Relaxed structures from a DFT study of interstitial B at the coincidence interface of RuAl(110) with Si-terminated 3C-SiC(111)

They can include metastable forms and reference structures, such as a clean host or a free molecule. Learned potentials proposed many of the starting structures, and made any amorphous part.

A slab (Al78BC80Ru78Si80, net moment 19.4 μB), relaxed in r2SCAN with the first 66 atoms held:
317
Lattice="-8.9482 8.4365 0 -5.9655 -12.6547 0 0 0 33.66" pbc="T T F"
Si -3.815 -3.89 14.043
Si -0.074 -0.059 14.044
Si -10.504 2.497 14.022
Si -5.266 -9.76 14.102
Si -7.515 -7.658 14.121
Si -4.512 -6.818 14.068
Si -9.772 -5.571 14.098
Si -6.78 -4.674 14.054
Si -11.979 -3.455 14.092
Si -9.026 -2.583 14.074
Si -6.049 -1.75 14.074
Si -3.044 -0.958 14.117
Si -11.249 -0.465 14.066
Si -8.294 0.38 14.081
Si -5.274 1.254 14.079
Si -2.323 2.077 14.072
Si -7.533 3.328 14.097
Si -4.564 4.195 14.066
Si -9.776 5.386 14.07
Si -6.815 6.277 14.053
C -4.012 -8.504 14.644
C -8.513 -4.281 14.636
C -10.742 -2.168 14.622
C -6.299 4.602 14.642
C -7.003 -9.369 14.675
C -9.242 -7.257 14.709
C -3.278 -5.556 14.661
C -11.516 -5.171 14.701
C -5.529 -3.414 14.696
C -2.553 -2.675 14.686
C -7.768 -1.312 14.749
C -4.812 -0.457 14.726
C -10.011 0.809 14.672
C -7.011 1.589 14.706
C -4.04 2.533 14.726
C -9.258 3.713 14.658
C -8.579 6.693 14.696
C -6.235 -6.356 14.803
C -13.73 -3.068 14.751
C -1.851 0.372 14.762
Ru -6.372 -0.106 16.366
Ru -6.388 -4.475 16.504
Ru -9.369 -4.341 16.546
Ru -3.488 -0.151 16.487
Ru -0.463 -0.214 16.475
Ru -9.481 -8.559 16.567
Ru -6.478 -8.618 16.611
Ru -12.351 -4.352 16.628
Ru -3.326 -4.41 16.563
Ru -9.439 -0.077 16.608
Al -11.008 1.851 16.601
Al -7.975 -6.51 16.725
Al -10.937 -6.439 16.668
Al -4.968 -2.362 16.663
Al -13.923 -2.303 16.742
Al -2.024 -2.256 16.685
Al -10.909 -2.214 16.676
Al -7.884 -2.237 16.699
Ru -12.575 -0.149 16.739
Al -7.847 1.945 16.654
Al -4.851 2.02 16.721
Ru -6.439 4.141 16.685
Al -7.944 6.161 16.658
Al -7.885 -10.7 16.758
Al -4.991 -6.472 16.762
Ru -9.382 3.953 16.754
Si -5.339 -9.698 6.505
Si -7.563 -7.614 6.515
Si -4.584 -6.766 6.507
Si -9.772 -5.515 6.517
Si -6.808 -4.664 6.516
Si -3.834 -3.817 6.506
Si -9.021 -2.558 6.513
Si -6.063 -1.708 6.511
Si -3.092 -0.867 6.513
Si -11.297 -0.418 6.504
Si -0.132 -0.043 6.511
Si -8.303 0.399 6.507
Si -5.321 1.244 6.514
Si -2.345 2.087 6.516
Si -10.546 2.509 6.502
Si -7.563 3.347 6.508
Si -4.578 4.192 6.517
Si -9.808 5.454 6.508
Si -6.838 6.282 6.512
Si -12.038 -3.396 6.848
C -7.061 -9.309 7.135
C -4.078 -8.465 7.125
C -9.296 -7.202 7.139
C -6.314 -6.358 7.133
C -3.33 -5.513 7.117
C -11.532 -5.1 7.099
C -8.545 -4.248 7.138
C -5.564 -3.402 7.128
C -13.78 -2.98 7.09
C -2.586 -2.559 7.128
C -10.779 -2.133 7.092
C -7.797 -1.292 7.132
C -4.819 -0.448 7.133
C -1.842 0.394 7.137
C -10.039 0.814 7.122
C -7.056 1.657 7.125
C -4.073 2.503 7.138
C -9.296 3.764 7.121
C -6.312 4.609 7.13
C -8.556 6.716 7.133
Si -7.054 -9.308 9.035
Si -4.073 -8.467 9.031
Si -9.286 -7.206 9.04
Si -6.306 -6.364 9.034
Si -3.326 -5.519 9.017
Si -8.535 -4.254 9.042
Si -5.557 -3.409 9.027
Si -2.583 -2.568 9.027
Si -7.787 -1.298 9.031
Si -4.814 -0.454 9.033
Si -1.84 0.385 9.037
Si -10.036 0.813 9.023
Si -7.051 1.653 9.026
Si -4.067 2.498 9.039
Si -9.293 3.756 9.022
Si -6.313 4.6 9.03
Si -8.556 6.705 9.037
Si -11.527 -5.102 9.063
Si -13.775 -2.983 9.058
Si -10.773 -2.138 9.061
C -6.554 -11.006 9.648
C -11.027 -6.79 9.648
C -5.057 -5.105 9.64
C -13.269 -4.681 9.646
C -2.077 -4.261 9.637
C -12.514 -1.731 9.645
C -9.524 -0.883 9.638
C -11.771 1.224 9.636
C -8.784 2.065 9.641
C -5.802 2.912 9.648
C -8.044 5.014 9.648
C -8.781 -8.896 9.663
C -5.802 -8.059 9.658
C -8.041 -5.947 9.661
C -10.275 -3.838 9.659
C -7.288 -2.992 9.652
C -4.313 -2.146 9.653
C -1.337 -1.307 9.658
C -6.544 -0.036 9.657
C -3.565 0.803 9.663
Si -5.049 -5.112 11.534
Si -2.075 -4.268 11.533
Si -9.524 -0.886 11.546
Si -11.764 1.212 11.536
Si -8.777 2.057 11.541
Si -5.797 2.916 11.547
Si -6.544 -11.003 11.556
Si -8.778 -8.89 11.567
Si -5.79 -8.066 11.566
Si -11.028 -6.793 11.555
Si -8.032 -5.955 11.563
Si -13.264 -4.684 11.552
Si -10.27 -3.843 11.574
Si -7.284 -2.996 11.551
Si -4.31 -2.155 11.552
Si -12.502 -1.735 11.56
Si -1.335 -1.32 11.558
Si -6.543 -0.034 11.559
Si -3.561 0.801 11.564
Si -8.044 5.002 11.55
C -3.81 -3.849 12.146
C -11.251 -0.473 12.144
C -10.515 2.471 12.134
C -5.283 -9.77 12.176
C -7.514 -7.635 12.196
C -4.548 -6.798 12.164
C -9.773 -5.544 12.182
C -6.776 -4.696 12.16
C -12.014 -3.437 12.172
C -9.008 -2.576 12.165
C -6.039 -1.73 12.176
C -3.068 -0.897 12.2
C -0.092 -0.046 12.161
C -8.276 0.367 12.166
C -5.286 1.23 12.178
C -2.311 2.06 12.175
C -7.527 3.307 12.17
C -4.55 4.178 12.154
C -9.775 5.424 12.16
C -6.808 6.278 12.154
Ru -6.448 -10.724 18.744
Al -7.958 -8.584 18.706
Ru -12.398 -6.479 18.74
Ru -3.46 -6.506 18.738
Ru -9.441 -6.445 18.728
Al -13.896 -4.379 18.742
Al -7.913 -4.36 18.678
Al -4.936 -4.38 18.679
Ru -9.408 -2.262 18.697
Ru -6.422 -2.258 18.671
Ru -12.409 -2.237 18.725
Ru -3.475 -2.239 18.698
Al -10.871 -0.157 18.745
Al -4.962 -0.155 18.697
Al -1.945 -0.174 18.729
Al -7.913 -0.148 18.704
Ru -3.438 1.926 18.741
Ru -9.436 1.998 18.668
Ru -6.419 1.952 18.694
Al -4.901 4.068 18.749
Ru -9.423 6.146 18.677
Al -5.023 -8.595 18.825
Ru -6.464 -6.478 18.766
Al -10.94 -4.347 18.76
Al -10.987 4.077 18.791
Al -7.884 4.072 18.832
Ru -9.411 -8.59 20.843
Al -10.911 -6.475 20.849
Ru -9.415 -4.359 20.834
Ru -6.44 -4.363 20.813
Ru -3.486 -4.37 20.841
Al -13.895 -2.261 20.84
Al -10.906 -2.255 20.83
Al -7.922 -2.255 20.817
Al -4.957 -2.256 20.826
Al -1.97 -2.268 20.822
Ru -6.439 -0.151 20.816
Ru -3.46 -0.163 20.837
Ru -0.473 -0.167 20.835
Ru -9.408 -0.141 20.826
Al -10.912 1.96 20.823
Al -7.931 1.963 20.815
Al -4.944 1.95 20.839
Al -7.93 6.164 20.834
Al -7.934 -10.717 20.859
Ru -6.476 -8.596 20.871
Al -7.951 -6.47 20.855
Al -4.955 -6.487 20.856
Ru -12.411 -4.374 20.851
Ru -12.401 -0.148 20.853
Ru -9.43 4.065 20.85
Ru -6.415 4.06 20.861
Ru -6.428 -10.701 22.949
Al -13.902 -4.377 22.95
Al -10.908 -4.368 22.943
Al -7.927 -4.368 22.938
Al -4.962 -4.372 22.946
Ru -9.417 -2.258 22.949
Ru -6.443 -2.26 22.95
Ru -3.463 -2.265 22.948
Al -10.909 -0.155 22.94
Al -7.922 -0.149 22.945
Ru -9.433 1.956 22.934
Ru -6.434 1.955 22.948
Al -10.922 4.067 22.942
Al -7.949 -8.592 22.98
Al -4.952 -8.586 22.95
Ru -12.405 -6.48 22.958
Ru -9.425 -6.475 22.966
Ru -6.447 -6.481 22.963
Ru -3.455 -6.479 22.957
Ru -12.404 -2.262 22.954
Al -4.952 -0.154 22.953
Al -1.973 -0.155 22.951
Ru -3.467 1.954 22.959
Al -7.924 4.063 22.951
Al -4.939 4.067 22.971
Ru -9.427 6.17 22.95
Al -7.904 -10.698 25.006
Ru -12.406 -4.372 25.037
Ru -9.42 -4.37 25.039
Ru -6.443 -4.37 25.041
Ru -3.456 -4.368 25.035
Ru -12.405 -0.151 25.038
Ru -9.428 -0.158 25.038
Ru -0.473 -0.156 25.043
Al -7.96 1.954 24.995
Ru -9.428 4.067 25.04
Ru -9.431 -8.596 25.085
Ru -6.434 -8.587 25.052
Al -10.917 -6.481 25.069
Al -7.936 -6.484 25.072
Al -4.947 -6.478 25.061
Al -13.896 -2.262 25.065
Al -10.916 -2.263 25.057
Al -7.928 -2.258 25.06
Al -4.949 -2.261 25.058
Al -1.971 -2.257 25.051
Ru -6.437 -0.147 25.07
Ru -3.463 -0.146 25.069
Al -10.913 1.956 25.059
Al -4.953 1.955 25.073
Ru -6.44 4.057 25.072
Al -7.932 6.171 25.056
Ru -6.471 -10.687 27.145
Al -4.949 -8.593 27.134
Al -13.908 -4.35 27.129
Al -10.926 -4.368 27.122
Al -7.933 -4.374 27.134
Al -4.935 -4.376 27.122
Ru -9.433 -2.276 27.149
Al -10.908 -0.15 27.127
Al -7.946 -0.203 27.141
Al -1.956 -0.176 27.142
Ru -9.389 1.948 27.135
Al -10.904 4.047 27.127
Al -7.947 4.093 27.141
Ru -9.426 6.177 27.145
Al -7.918 -8.542 27.153
Ru -12.419 -6.462 27.156
Ru -9.436 -6.462 27.163
Ru -6.428 -6.467 27.155
Ru -3.453 -6.488 27.151
Ru -12.404 -2.256 27.153
Ru -6.431 -2.283 27.155
Ru -3.45 -2.28 27.152
Al -4.945 -0.164 27.174
Ru -6.498 1.946 27.195
Ru -3.41 1.962 27.199
Al -4.963 4.073 27.182
B -4.954 1.95 28.355
